Relaxed structures from a DFT study of these cases:
- HfCl4 adsorbed on a full inhibitor layer of butanoic acid (bound by nPrCOOH + NH2* → C4H7O2* + NH3; 4.3 per nm²) on amorphous Si3N4 with 4.3 NH2 and 4.3 NH per nm²
- the reaction N-H* + HfCl4 → N-HfCl3* + HCl at a full inhibitor layer of butanoic acid (bound by nPrCOOH + NH2* → C4H7O2* + NH3; 4.3 per nm²) on amorphous Si3N4 with 4.3 NH2 and 4.3 NH per nm²
- the reaction [C4H7O2]* + HfCl4 → Cl* + [C4H7O2]HfCl3 at a full inhibitor layer of butanoic acid (bound by nPrCOOH + NH2* → C4H7O2* + NH3; 4.3 per nm²) on amorphous Si3N4 with 4.3 NH2 and 4.3 NH per nm²
- HfCl4 adsorbed on a full inhibitor layer of butanoic acid (bound by nPrCOOH + NH2* → C4H7O2* + NH3; 4.3 per nm²), less one molecule per cell, on amorphous Si3N4 with 4.3 NH2 and 4.3 NH per nm²
- the reaction N-H* + HfCl4 → N-HfCl3* + HCl at a full inhibitor layer of butanoic acid (bound by nPrCOOH + NH2* → C4H7O2* + NH3; 4.3 per nm²), less one molecule per cell, on amorphous Si3N4 with 4.3 NH2 and 4.3 NH per nm²
- the reaction [C4H7O2]* + HfCl4 → Cl* + [C4H7O2]HfCl3 at a full inhibitor layer of butanoic acid (bound by nPrCOOH + NH2* → C4H7O2* + NH3; 4.3 per nm²), less one molecule per cell, on amorphous Si3N4 with 4.3 NH2 and 4.3 NH per nm²

They can include metastable forms and reference structures, such as a clean host or a free molecule. Learned potentials proposed many of the starting structures, and made any amorphous part.

A slab (C16Cl3H47HfN42O8Si31), relaxed in r2SCAN+rVV10 with the first 39 atoms held:
148
Lattice="10.7284 0 0 0.5929 10.8538 0 0 0 27.5" pbc="T T F"
H 2.188 4.547 6
H 5.754 2.33 6.18
H 10.494 4.261 6.169
H 3.997 7.335 6.398
H 6.981 8.052 6.417
H 3.483 2.948 6.589
H 6.258 10.457 6.727
H 5.228 4.859 6.786
Si 1.007 4.577 6.898
H 1.956 8.568 7.009
H 10.335 1.802 7.178
N 3.734 6.919 7.282
Si 5.192 1.868 7.478
N 3.711 2.662 7.536
N 8.811 6.255 7.483
H 2.967 10.382 7.474
N 5.474 0.144 7.553
H 8.732 0.884 7.605
H 11.187 8.916 7.608
N 0.959 6.191 7.706
Si 7.428 7.49 7.714
N 8.138 0.096 7.828
Si 4.791 5.75 7.882
Si 2.231 7.385 7.867
N 10.335 8.554 8.019
N 1.193 3.546 8.275
Si 10.277 6.88 8.401
N 3.258 10.443 8.433
Si 10.619 2.415 8.501
N 6.178 6.616 8.522
Si 6.697 0.455 8.707
N 6.376 2.136 8.839
Si 2.889 3.427 8.774
Si 9.291 9.658 8.783
Si 8.696 4.95 8.914
N 7.897 8.588 8.904
N 9.094 3.269 8.985
N 3.942 4.813 9.137
N 2.371 7.853 9.543
Si 2.265 0.795 9.612
N 0.548 1.152 9.57
Si 3.479 9.26 9.635
N 9.8 5.961 9.789
Si 7.488 3.036 9.858
N 7.271 4.742 9.885
N 3.088 2.261 9.984
N 4.977 8.644 10.026
Si 6.635 8.919 10.036
Si 6.418 6.199 10.217
N 7.11 10.529 10.338
N 9.646 10.557 10.297
Si 3.931 5.087 10.826
N 3.415 10.56 10.807
Si 10.524 0.277 10.894
Si 1.959 7.066 11.099
N 7.02 7.593 11.097
N 2.292 5.335 11.245
N 5.003 6.288 11.229
N 7.748 2.502 11.524
Si 10.025 5.751 11.454
Si 8.438 10.325 11.49
Si 3.688 2.45 11.586
N 4.673 3.795 11.63
Si 4.704 7.935 11.636
N 0.962 9.687 11.592
N 10.516 4.111 11.832
N 11.108 7.053 11.758
N 4.761 1.245 12.129
N 3.03 7.992 12.135
Si 4.389 10.699 12.248
N 10.48 1.366 12.286
Si 1.45 4.237 12.305
N 8.971 8.85 12.297
Si 9.409 2.779 12.361
Si 10.639 8.577 12.425
Si 6.447 1.698 12.54
N 2.237 2.703 12.541
N 8.677 5.998 12.477
Si 7.94 7.51 12.504
H 4.889 4.115 12.573
N 5.265 9.27 12.615
Si 2.141 9.363 12.819
N 7.425 0.361 12.886
Si 1.306 1.389 13.151
H 8.59 5.391 13.283
N 2.939 10.839 13.298
H 5.557 9.147 13.576
H 7.887 10.669 13.726
O 1.364 4.951 13.847
O 3.578 5.288 13.931
O 7.092 7.657 13.948
N 0.861 8.84 13.862
O 6.114 2.528 13.983
N 9.128 3.251 14.011
H 9.923 3.896 14.157
C 2.482 5.424 14.43
H 0.893 8.167 14.613
O 0.898 1.868 14.7
O 5.218 0.662 14.882
C 5.279 1.871 14.852
O 9.031 7.635 15.079
C 7.837 7.827 15.078
H 3.418 2.689 15.18
H 3.378 7.897 15.5
H 4.719 3.797 15.583
C 4.4 2.762 15.674
C 0.565 1.31 15.838
C 2.249 6.083 15.753
H 1.264 6.556 15.77
H 1.738 10.181 15.777
Hf 8.687 3.165 15.977
H 4.33 6.505 15.958
H 6.587 9.275 15.951
H 2.444 0.424 16.126
Cl 6.984 4.817 16.231
C 3.383 7.015 16.153
C 7.029 8.31 16.239
C 1.404 0.208 16.381
O 10.317 1.747 16.449
H 6.187 7.622 16.363
H 2.161 5.265 16.478
Cl 7.506 1.335 16.909
C 4.27 2.333 17.135
Cl 10.203 4.59 17.111
H 4.096 1.254 17.183
H 8.655 9.15 17.334
H 2.199 2.989 17.357
C 7.842 8.445 17.514
H 5.222 2.51 17.637
C 3.292 7.432 17.612
H 11.149 9.119 17.56
H 8.309 7.482 17.742
H 2.319 7.87 17.843
C 3.169 3.093 17.854
H 3.402 4.16 17.894
H 4.061 8.163 17.864
H 10.347 10.642 17.937
C 1.783 10.784 17.866
C 11.22 10.03 18.162
H 2.64 10.205 18.215
H 3.424 6.57 18.271
H 1.207 0.874 18.417
H 6.491 9.861 18.448
C 6.992 8.917 18.683
H 3.053 2.746 18.882
H 6.225 8.181 18.936
H 11.169 9.741 19.213
H 7.601 9.08 19.573

A slab (C16H48N42O8Si31), relaxed in r2SCAN+rVV10 with the first 39 atoms held:
145
Lattice="10.7284 0 0 0.5929 10.8538 0 0 0 27.5" pbc="T T F"
H 2.188 4.547 6
H 5.754 2.33 6.18
H 10.494 4.261 6.169
H 3.997 7.335 6.398
H 6.981 8.052 6.417
H 3.483 2.948 6.589
H 6.258 10.457 6.727
H 5.228 4.859 6.786
Si 1.007 4.577 6.898
H 1.956 8.568 7.009
H 10.335 1.802 7.178
N 3.734 6.919 7.282
Si 5.192 1.868 7.478
N 3.711 2.662 7.536
N 8.811 6.255 7.483
H 2.967 10.382 7.474
N 5.474 0.144 7.553
H 8.732 0.884 7.605
H 11.187 8.916 7.608
N 0.959 6.191 7.706
Si 7.428 7.49 7.714
N 8.138 0.096 7.828
Si 4.791 5.75 7.882
Si 2.231 7.385 7.867
N 10.335 8.554 8.019
N 1.193 3.546 8.275
Si 10.277 6.88 8.401
N 3.258 10.443 8.433
Si 10.619 2.415 8.501
N 6.178 6.616 8.522
Si 6.697 0.455 8.707
N 6.376 2.136 8.839
Si 2.889 3.427 8.774
Si 9.291 9.658 8.783
Si 8.696 4.95 8.914
N 7.897 8.588 8.904
N 9.094 3.269 8.985
N 3.942 4.813 9.137
N 2.371 7.853 9.543
Si 2.258 0.795 9.613
N 0.538 1.141 9.561
Si 3.482 9.262 9.637
Si 7.495 3.032 9.835
N 9.8 5.957 9.786
N 7.273 4.74 9.891
N 3.079 2.262 9.99
N 4.98 8.647 10.043
Si 6.641 8.912 10.042
Si 6.419 6.198 10.216
N 7.103 10.527 10.345
N 9.641 10.526 10.316
Si 3.932 5.09 10.828
N 3.407 10.561 10.809
Si 10.519 0.275 10.898
Si 1.961 7.066 11.101
N 7.052 7.579 11.085
N 5.006 6.293 11.237
N 2.301 5.338 11.272
N 7.767 2.454 11.456
Si 10.031 5.75 11.453
Si 8.423 10.336 11.514
Si 3.662 2.451 11.606
N 4.663 3.789 11.621
Si 4.691 7.943 11.65
N 0.954 9.692 11.616
N 11.102 7.063 11.73
N 10.524 4.111 11.813
N 4.74 1.254 12.173
N 3.019 7.988 12.151
N 10.476 1.368 12.268
Si 9.415 2.781 12.307
Si 1.444 4.23 12.321
Si 4.371 10.699 12.258
Si 10.634 8.572 12.415
N 8.952 8.859 12.367
Si 6.432 1.732 12.478
N 8.734 6.022 12.531
Si 7.931 7.495 12.518
N 2.22 2.694 12.557
H 4.899 4.102 12.559
N 5.253 9.268 12.644
Si 2.128 9.362 12.844
N 7.375 0.386 12.902
Si 1.272 1.388 13.196
H 8.57 5.294 13.227
N 2.928 10.835 13.313
H 5.314 9.11 13.652
H 7.752 10.678 13.714
O 6.271 2.795 13.775
N 9.011 3.307 13.89
O 1.337 4.95 13.858
O 7.029 7.516 13.917
N 0.849 8.792 13.875
O 3.559 5.043 14.114
H 8.358 2.758 14.427
H 9.832 3.491 14.458
C 2.445 5.286 14.531
H 0.97 8.063 14.564
O 0.759 1.815 14.703
H 9.059 8.872 14.899
C 5.732 2.411 14.957
C 7.045 8.277 15.034
O 5.342 1.283 15.154
H 3.324 7.744 15.303
H 5.336 4.415 15.418
O 6.013 8.743 15.455
C 8.392 8.471 15.671
C 2.189 5.988 15.832
H 1.18 6.411 15.828
C 1.303 1.929 15.941
C 5.73 3.541 15.944
H 8.791 7.476 15.906
H 3.032 0.738 15.979
C 3.261 7.031 16.132
H 2.144 10.676 16.06
H 6.783 3.772 16.155
H 4.236 6.54 16.159
C 2.04 0.721 16.449
O 1.14 2.948 16.562
H 2.173 5.21 16.606
H 7.826 10.293 16.637
C 8.375 9.381 16.892
H 3.938 2.963 16.963
H 9.405 9.681 17.105
C 4.957 3.264 17.225
C 3.006 7.771 17.434
H 2.053 8.308 17.405
H 5.626 1.243 17.637
H 3.795 8.501 17.619
H 4.864 4.209 17.768
H 6.724 8.444 17.936
C 2.147 0.697 17.968
C 5.599 2.217 18.127
C 7.759 8.734 18.125
H 2.546 1.653 18.314
H 2.97 7.083 18.282
H 0.995 10.314 18.327
H 3.466 10.785 18.251
H 0.08 1.197 18.389
H 6.625 2.499 18.382
H 8.318 7.842 18.417
C 0.809 0.425 18.642
H 7.766 9.422 18.971
H 5.044 2.11 19.06
H 0.907 0.403 19.729

A slab (C16Cl4H48HfN42O8Si31), relaxed in r2SCAN+rVV10 with the first 39 atoms held:
150
Lattice="10.7284 0 0 0.5929 10.8538 0 0 0 27.5" pbc="T T F"
H 2.188 4.547 6
H 5.754 2.33 6.18
H 10.494 4.261 6.169
H 3.997 7.335 6.398
H 6.981 8.052 6.417
H 3.483 2.948 6.589
H 6.258 10.457 6.727
H 5.228 4.859 6.786
Si 1.007 4.577 6.898
H 1.956 8.568 7.009
H 10.335 1.802 7.178
N 3.734 6.919 7.282
Si 5.192 1.868 7.478
N 3.711 2.662 7.536
N 8.811 6.255 7.483
H 2.967 10.382 7.474
N 5.474 0.144 7.553
H 8.732 0.884 7.605
H 11.187 8.916 7.608
N 0.959 6.191 7.706
Si 7.428 7.49 7.714
N 8.138 0.096 7.828
Si 4.791 5.75 7.882
Si 2.231 7.385 7.867
N 10.335 8.554 8.019
N 1.193 3.546 8.275
Si 10.277 6.88 8.401
N 3.258 10.443 8.433
Si 10.619 2.415 8.501
N 6.178 6.616 8.522
Si 6.697 0.455 8.707
N 6.376 2.136 8.839
Si 2.889 3.427 8.774
Si 9.291 9.658 8.783
Si 8.696 4.95 8.914
N 7.897 8.588 8.904
N 9.094 3.269 8.985
N 3.942 4.813 9.137
N 2.371 7.853 9.543
Si 2.258 0.797 9.613
N 0.536 1.139 9.561
Si 3.484 9.261 9.635
Si 7.499 3.027 9.833
N 9.8 5.961 9.783
N 7.273 4.737 9.892
N 3.077 2.265 9.994
N 4.982 8.644 10.042
Si 6.643 8.911 10.044
Si 6.419 6.193 10.216
N 7.1 10.527 10.347
N 9.636 10.522 10.324
Si 3.922 5.1 10.827
N 3.417 10.562 10.803
Si 10.521 0.268 10.899
Si 1.953 7.075 11.103
N 7.063 7.573 11.087
N 5.006 6.296 11.236
N 2.29 5.346 11.266
N 7.777 2.436 11.447
Si 10.041 5.744 11.445
Si 8.415 10.34 11.521
Si 3.662 2.458 11.611
N 4.651 3.802 11.623
Si 4.68 7.941 11.645
N 0.962 9.677 11.59
N 11.096 7.069 11.737
N 10.527 4.095 11.773
N 3.02 7.998 12.145
N 4.745 1.263 12.179
Si 4.377 10.708 12.246
N 10.485 1.356 12.276
Si 9.423 2.775 12.296
Si 1.435 4.228 12.312
Si 10.631 8.582 12.428
N 8.941 8.862 12.39
Si 6.44 1.742 12.482
N 8.741 6.003 12.522
Si 7.951 7.477 12.51
N 2.224 2.701 12.567
H 4.921 4.115 12.551
N 5.269 9.274 12.625
Si 2.13 9.373 12.835
N 7.364 0.385 12.916
Si 1.281 1.39 13.208
H 8.604 5.285 13.237
N 2.942 10.838 13.299
H 5.387 9.131 13.622
O 6.289 2.854 13.725
H 7.706 10.652 13.702
O 1.252 4.93 13.838
N 9.024 3.319 13.863
N 0.847 8.851 13.859
O 3.438 5.319 14.092
H 8.327 2.853 14.42
H 9.822 3.558 14.44
Cl 6.912 7.384 14.363
C 2.303 5.424 14.51
O 0.788 1.788 14.727
H 0.863 8.279 14.688
H 9.268 0.124 14.936
C 5.679 2.605 14.915
H 5.261 4.648 15.109
O 5.28 1.502 15.209
H 2.976 7.933 15.413
H 0.896 6.459 15.712
H 3.16 0.818 15.754
C 5.624 3.843 15.752
C 1.923 6.093 15.792
C 1.394 1.922 15.946
H 6.665 4.109 15.985
C 9.825 10.827 16.024
O 9.776 8.412 16.113
H 2.36 10.689 16.089
C 2.904 7.179 16.207
H 7.599 1.338 16.331
H 3.902 6.745 16.286
C 9.15 9.528 16.255
H 10.868 10.682 16.318
C 2.258 0.772 16.376
H 9.208 2.038 16.514
O 1.181 2.913 16.593
H 1.878 5.299 16.55
Cl 9.048 5.28 16.584
C 8.597 1.159 16.742
O 7.943 9.437 16.661
H 3.84 3.241 16.775
C 4.791 3.723 17.017
Hf 8.293 7.39 17.264
H 4.546 4.732 17.355
H 1.508 8.291 17.436
C 2.499 7.836 17.516
H 5.731 1.95 17.845
Cl 6.039 7.089 17.803
H 3.209 8.612 17.806
C 2.633 0.791 17.85
H 3.391 0.019 18.011
H 3.11 1.743 18.083
C 5.507 2.978 18.134
C 8.502 0.974 18.254
H 2.456 7.104 18.326
H 6.449 3.478 18.375
H 7.719 0.263 18.518
H 1.527 10.495 18.565
H 9.443 0.605 18.665
H 0.743 1.399 18.697
H 8.276 1.919 18.746
C 1.454 0.578 18.787
H 4.907 2.948 19.045
Cl 9.286 7.727 19.318
H 1.779 0.533 19.827

A slab (C12ClH41N42O6Si31), relaxed in r2SCAN+rVV10 with the first 39 atoms held:
133
Lattice="10.7284 0 0 0.5929 10.8538 0 0 0 27.5" pbc="T T F"
H 2.188 4.547 6
H 5.754 2.33 6.18
H 10.494 4.261 6.169
H 3.997 7.335 6.398
H 6.981 8.052 6.417
H 3.483 2.948 6.589
H 6.258 10.457 6.727
H 5.228 4.859 6.786
Si 1.007 4.577 6.898
H 1.956 8.568 7.009
H 10.335 1.802 7.178
N 3.734 6.919 7.282
Si 5.192 1.868 7.478
N 3.711 2.662 7.536
N 8.811 6.255 7.483
H 2.967 10.382 7.474
N 5.474 0.144 7.553
H 8.732 0.884 7.605
H 11.187 8.916 7.608
N 0.959 6.191 7.706
Si 7.428 7.49 7.714
N 8.138 0.096 7.828
Si 4.791 5.75 7.882
Si 2.231 7.385 7.867
N 10.335 8.554 8.019
N 1.193 3.546 8.275
Si 10.277 6.88 8.401
N 3.258 10.443 8.433
Si 10.619 2.415 8.501
N 6.178 6.616 8.522
Si 6.697 0.455 8.707
N 6.376 2.136 8.839
Si 2.889 3.427 8.774
Si 9.291 9.658 8.783
Si 8.696 4.95 8.914
N 7.897 8.588 8.904
N 9.094 3.269 8.985
N 3.942 4.813 9.137
N 2.371 7.853 9.543
Si 2.256 0.796 9.613
N 0.535 1.138 9.561
Si 3.482 9.262 9.635
Si 7.496 3.031 9.836
N 9.804 5.957 9.783
N 7.273 4.74 9.889
N 3.076 2.264 9.993
N 4.98 8.645 10.037
Si 6.64 8.915 10.041
Si 6.42 6.197 10.215
N 7.105 10.529 10.346
N 9.641 10.516 10.319
Si 3.93 5.093 10.827
N 3.406 10.561 10.807
Si 10.519 0.27 10.901
Si 1.96 7.071 11.103
N 7.051 7.58 11.087
N 5.006 6.294 11.233
N 2.3 5.343 11.27
Si 10.041 5.748 11.447
N 7.769 2.452 11.456
Si 8.424 10.325 11.518
Si 3.665 2.456 11.608
N 4.662 3.795 11.621
Si 4.689 7.941 11.643
N 0.952 9.688 11.624
N 11.103 7.064 11.738
N 10.532 4.108 11.807
N 4.742 1.258 12.174
N 3.024 7.994 12.15
N 10.481 1.368 12.268
Si 9.419 2.781 12.305
Si 1.448 4.233 12.321
Si 4.369 10.708 12.251
Si 10.632 8.57 12.436
N 8.947 8.848 12.377
Si 6.439 1.725 12.482
N 8.733 6.005 12.512
Si 7.934 7.478 12.518
N 2.226 2.698 12.565
H 4.909 4.109 12.556
N 5.266 9.281 12.614
Si 2.13 9.363 12.848
N 7.375 0.375 12.902
Si 1.274 1.39 13.199
H 8.587 5.286 13.221
N 2.934 10.837 13.312
H 5.465 9.147 13.599
H 7.817 10.673 13.733
O 6.279 2.79 13.773
N 9.015 3.312 13.884
O 1.332 4.948 13.858
N 0.858 8.797 13.883
O 3.55 5.151 14.095
Cl 6.92 7.405 14.344
H 8.341 2.788 14.419
H 9.831 3.493 14.46
C 2.429 5.327 14.527
H 0.96 8.096 14.602
O 0.762 1.809 14.707
C 5.705 2.451 14.953
O 5.281 1.339 15.172
H 5.302 4.465 15.349
H 3.249 7.783 15.499
H 1.13 6.389 15.839
H 3.015 0.7 15.93
C 1.31 1.914 15.945
C 5.706 3.612 15.902
C 2.14 5.968 15.851
H 6.758 3.864 16.093
H 2.115 10.662 16.079
H 4.175 6.509 16.252
C 3.194 6.991 16.257
C 2.043 0.7 16.44
O 1.157 2.932 16.571
H 2.095 5.148 16.578
H 3.937 3.028 16.959
C 4.947 3.374 17.198
C 2.901 7.592 17.623
H 1.937 8.106 17.63
H 5.717 1.406 17.682
H 4.828 4.34 17.699
H 3.666 8.315 17.91
C 2.216 0.686 17.953
C 5.633 2.392 18.14
H 3.53 10.76 18.209
H 2.652 1.635 18.272
H 6.639 2.737 18.392
H 2.866 6.816 18.391
H 1.043 10.356 18.386
H 0.191 1.247 18.485
C 0.905 0.448 18.691
H 5.077 2.285 19.072
H 1.06 0.409 19.771

A molecule (C4Cl3H7HfO2), relaxed in r2SCAN+rVV10:
17
C4Cl3H7HfO2
C 1.156 2.79 0.025
C 0.23 1.609 0.276
C 0.762 0.336 -0.364
C -0.092 -0.864 -0.161
O -1.179 -0.836 0.49
O 0.255 -2.004 -0.654
H 2.152 2.606 0.435
H 1.27 2.983 -1.044
H 0.768 3.697 0.487
H -0.767 1.818 -0.117
H 0.105 1.446 1.349
H 0.892 0.448 -1.446
H 1.759 0.078 0.01
Hf -1.467 -2.981 0.108
Cl -3.507 -2.662 -0.935
Cl -0.699 -4.975 -0.818
Cl -1.637 -3.486 2.36

A slab (C16Cl4H48HfN42O8Si31), relaxed in r2SCAN+rVV10 with the first 39 atoms held:
150
Lattice="10.7284 0 0 0.5929 10.8538 0 0 0 27.5" pbc="T T F"
H 2.188 4.547 6
H 5.754 2.33 6.18
H 10.494 4.261 6.169
H 3.997 7.335 6.398
H 6.981 8.052 6.417
H 3.483 2.948 6.589
H 6.258 10.457 6.727
H 5.228 4.859 6.786
Si 1.007 4.577 6.898
H 1.956 8.568 7.009
H 10.335 1.802 7.178
N 3.734 6.919 7.282
Si 5.192 1.868 7.478
N 3.711 2.662 7.536
N 8.811 6.255 7.483
H 2.967 10.382 7.474
N 5.474 0.144 7.553
H 8.732 0.884 7.605
H 11.187 8.916 7.608
N 0.959 6.191 7.706
Si 7.428 7.49 7.714
N 8.138 0.096 7.828
Si 4.791 5.75 7.882
Si 2.231 7.385 7.867
N 10.335 8.554 8.019
N 1.193 3.546 8.275
Si 10.277 6.88 8.401
N 3.258 10.443 8.433
Si 10.619 2.415 8.501
N 6.178 6.616 8.522
Si 6.697 0.455 8.707
N 6.376 2.136 8.839
Si 2.889 3.427 8.774
Si 9.291 9.658 8.783
Si 8.696 4.95 8.914
N 7.897 8.588 8.904
N 9.094 3.269 8.985
N 3.942 4.813 9.137
N 2.371 7.853 9.543
Si 2.259 0.798 9.617
N 0.542 1.156 9.582
Si 3.472 9.268 9.64
N 9.799 5.957 9.789
Si 7.488 3.033 9.852
N 7.27 4.743 9.885
N 3.106 2.252 9.972
N 4.967 8.651 10.045
Si 6.628 8.914 10.031
Si 6.412 6.195 10.213
N 7.112 10.524 10.327
N 9.668 10.527 10.3
Si 3.947 5.072 10.832
N 3.382 10.559 10.821
Si 10.52 0.302 10.929
Si 1.977 7.046 11.094
N 7.026 7.582 11.082
N 4.998 6.293 11.235
N 2.317 5.328 11.266
N 7.75 2.484 11.487
Si 10.035 5.737 11.455
Si 8.44 10.302 11.471
Si 3.69 2.439 11.587
N 4.69 3.78 11.632
Si 4.679 7.938 11.648
N 0.393 7.04 11.724
N 0.927 9.711 11.683
N 10.547 4.121 11.844
N 4.745 1.23 12.15
N 3.002 7.985 12.165
N 10.484 1.389 12.312
Si 9.412 2.799 12.339
Si 1.478 4.223 12.329
N 8.965 8.819 12.287
Si 4.35 10.701 12.274
Si 10.622 8.536 12.374
Si 6.444 1.669 12.504
N 2.237 2.679 12.501
N 8.717 6.011 12.518
Si 7.936 7.485 12.485
H 4.865 4.087 12.591
N 5.24 9.268 12.628
N 7.394 0.314 12.831
Si 2.114 9.352 12.874
Si 1.304 1.419 13.224
H 8.613 5.306 13.254
N 2.904 10.816 13.338
H 5.402 9.152 13.618
H 8.084 10.75 13.744
N 8.977 3.367 13.889
O 1.487 4.859 13.894
O 7.003 7.589 13.912
N 0.82 8.629 13.92
O 6.282 2.507 13.956
O 3.724 4.925 14.169
H 1.088 7.684 14.207
H 8.21 2.942 14.385
H 9.759 3.527 14.514
C 2.611 4.988 14.643
O 0.906 1.884 14.769
O 5.608 0.597 14.953
C 7.347 8.264 14.99
C 5.951 1.751 15.05
O 8.483 8.722 15.1
Cl 9.242 0.346 15.525
O 3.004 1.925 15.579
H 5.206 6.654 15.649
H 5.541 9.134 15.623
C 1.817 1.909 15.787
Cl 10.136 6.55 15.885
C 6.306 8.463 16.033
C 2.311 5.273 16.082
Hf 10.413 8.948 16.056
H 2.208 6.365 16.158
C 6.116 2.497 16.33
H 7.113 2.955 16.332
H 5.412 3.334 16.296
H 1.323 4.886 16.32
H 7.427 5.867 16.446
C 5.676 7.153 16.502
H 4.326 5.168 16.787
Cl 1.947 9.127 16.797
H 6.779 8.998 16.857
H 0.301 1.266 17.099
C 1.165 1.931 17.138
H 3.405 3.713 17.054
C 3.347 4.801 17.084
C 6.7 6.243 17.169
H 4.875 7.413 17.198
H 0.743 2.935 17.282
H 6.635 0.808 17.536
H 4.917 1.16 17.478
C 5.904 1.622 17.553
H 6.225 5.382 17.641
H 7.257 6.782 17.939
H 2.554 0.593 18.057
Cl 9.489 9.057 18.228
C 2.084 1.552 18.289
H 2.894 2.278 18.386
C 3 5.283 18.485
H 2.929 6.373 18.522
C 6.031 2.411 18.847
H 2.033 4.886 18.809
H 7.022 2.864 18.94
H 5.294 3.218 18.89
H 3.747 4.968 19.216
H 0.534 0.687 19.532
C 1.313 1.45 19.597
H 5.875 1.772 19.716
H 0.83 2.399 19.846
H 1.974 1.187 20.423

A slab (C16Cl4H48HfN42O8Si31), relaxed in r2SCAN+rVV10 with the first 39 atoms held:
150
Lattice="10.7284 0 0 0.5929 10.8538 0 0 0 27.5" pbc="T T F"
H 2.188 4.547 6
H 5.754 2.33 6.18
H 10.494 4.261 6.169
H 3.997 7.335 6.398
H 6.981 8.052 6.417
H 3.483 2.948 6.589
H 6.258 10.457 6.727
H 5.228 4.859 6.786
Si 1.007 4.577 6.898
H 1.956 8.568 7.009
H 10.335 1.802 7.178
N 3.734 6.919 7.282
Si 5.192 1.868 7.478
N 3.711 2.662 7.536
N 8.811 6.255 7.483
H 2.967 10.382 7.474
N 5.474 0.144 7.553
H 8.732 0.884 7.605
H 11.187 8.916 7.608
N 0.959 6.191 7.706
Si 7.428 7.49 7.714
N 8.138 0.096 7.828
Si 4.791 5.75 7.882
Si 2.231 7.385 7.867
N 10.335 8.554 8.019
N 1.193 3.546 8.275
Si 10.277 6.88 8.401
N 3.258 10.443 8.433
Si 10.619 2.415 8.501
N 6.178 6.616 8.522
Si 6.697 0.455 8.707
N 6.376 2.136 8.839
Si 2.889 3.427 8.774
Si 9.291 9.658 8.783
Si 8.696 4.95 8.914
N 7.897 8.588 8.904
N 9.094 3.269 8.985
N 3.942 4.813 9.137
N 2.371 7.853 9.543
Si 2.255 0.795 9.616
N 0.538 1.144 9.574
Si 3.476 9.266 9.639
Si 7.49 3.034 9.844
N 9.8 5.957 9.791
N 7.272 4.744 9.886
N 3.095 2.252 9.975
N 4.97 8.648 10.048
Si 6.631 8.916 10.036
Si 6.415 6.197 10.213
N 7.11 10.527 10.331
N 9.661 10.513 10.308
Si 3.944 5.076 10.831
N 3.383 10.556 10.82
Si 10.516 0.29 10.924
Si 1.973 7.048 11.092
N 7.035 7.583 11.09
N 5.003 6.291 11.233
N 2.307 5.328 11.254
N 7.76 2.478 11.471
Si 10.036 5.741 11.458
Si 8.431 10.31 11.488
Si 3.681 2.44 11.589
N 4.691 3.773 11.607
N 0.39 7.046 11.732
Si 4.68 7.935 11.653
N 0.922 9.711 11.708
N 10.548 4.128 11.859
N 4.734 1.235 12.169
N 3.003 7.985 12.159
N 10.48 1.389 12.288
Si 9.413 2.796 12.326
Si 1.479 4.233 12.336
N 8.966 8.835 12.324
Si 4.347 10.698 12.276
Si 10.621 8.537 12.403
Si 6.432 1.697 12.488
N 2.237 2.684 12.519
N 8.727 6.016 12.532
Si 7.943 7.491 12.494
H 4.923 4.081 12.551
N 5.237 9.266 12.633
N 7.338 0.319 12.84
Si 2.123 9.345 12.882
Si 1.291 1.412 13.212
H 8.594 5.296 13.246
N 2.901 10.819 13.334
H 5.454 9.152 13.614
O 6.274 2.664 13.85
H 8.096 10.821 13.771
N 8.995 3.349 13.893
O 1.538 4.846 13.921
O 3.762 5.192 13.932
O 7.037 7.619 13.937
N 0.847 8.598 13.941
H 1.124 7.646 14.199
H 8.312 2.837 14.428
H 9.808 3.521 14.474
C 2.731 5.016 14.547
O 0.805 1.865 14.73
C 5.926 2.096 15.045
C 7.539 8.132 15.044
O 5.682 0.92 15.151
O 8.757 8.276 15.162
Cl 9.116 0.222 15.403
O 2.833 1.891 15.696
H 5.553 8.46 15.745
C 1.635 1.954 15.806
H 5.211 3.881 15.844
C 2.686 4.954 16.038
C 5.93 3.112 16.145
H 6.905 3.618 16.12
C 6.581 8.538 16.104
Hf 10.613 8.987 16.13
H 3.204 4.029 16.309
H 6.792 9.597 16.303
H 1.661 4.866 16.383
H 4.43 6.151 16.389
Cl 10.68 6.604 16.434
H 2.934 7.07 16.37
C 3.384 6.134 16.708
Cl 2.117 9.601 16.658
H 0.319 3.113 16.968
H 0.095 1.396 17.123
C 0.869 2.168 17.075
H 6.339 6.739 17.275
H 7.057 0.887 17.437
H 4.743 1.911 17.449
C 6.758 7.741 17.409
C 5.638 2.532 17.521
H 7.821 7.621 17.622
C 6.804 1.728 18.084
H 7.7 2.347 18.183
H 5.401 3.359 18.198
C 3.273 6.032 18.222
C 1.725 2.163 18.328
H 2.474 2.958 18.269
H 5.037 8.697 18.325
Cl 9.801 9.375 18.32
H 2.278 1.22 18.37
H 2.223 6.021 18.527
H 3.74 5.114 18.589
C 6.079 8.466 18.561
H 3.752 6.876 18.716
H 6.594 9.407 18.766
H 6.567 1.331 19.072
H 6.099 7.864 19.47
C 0.873 2.333 19.578
H 0.33 3.282 19.558
H 0.138 1.529 19.66
H 1.486 2.32 20.481
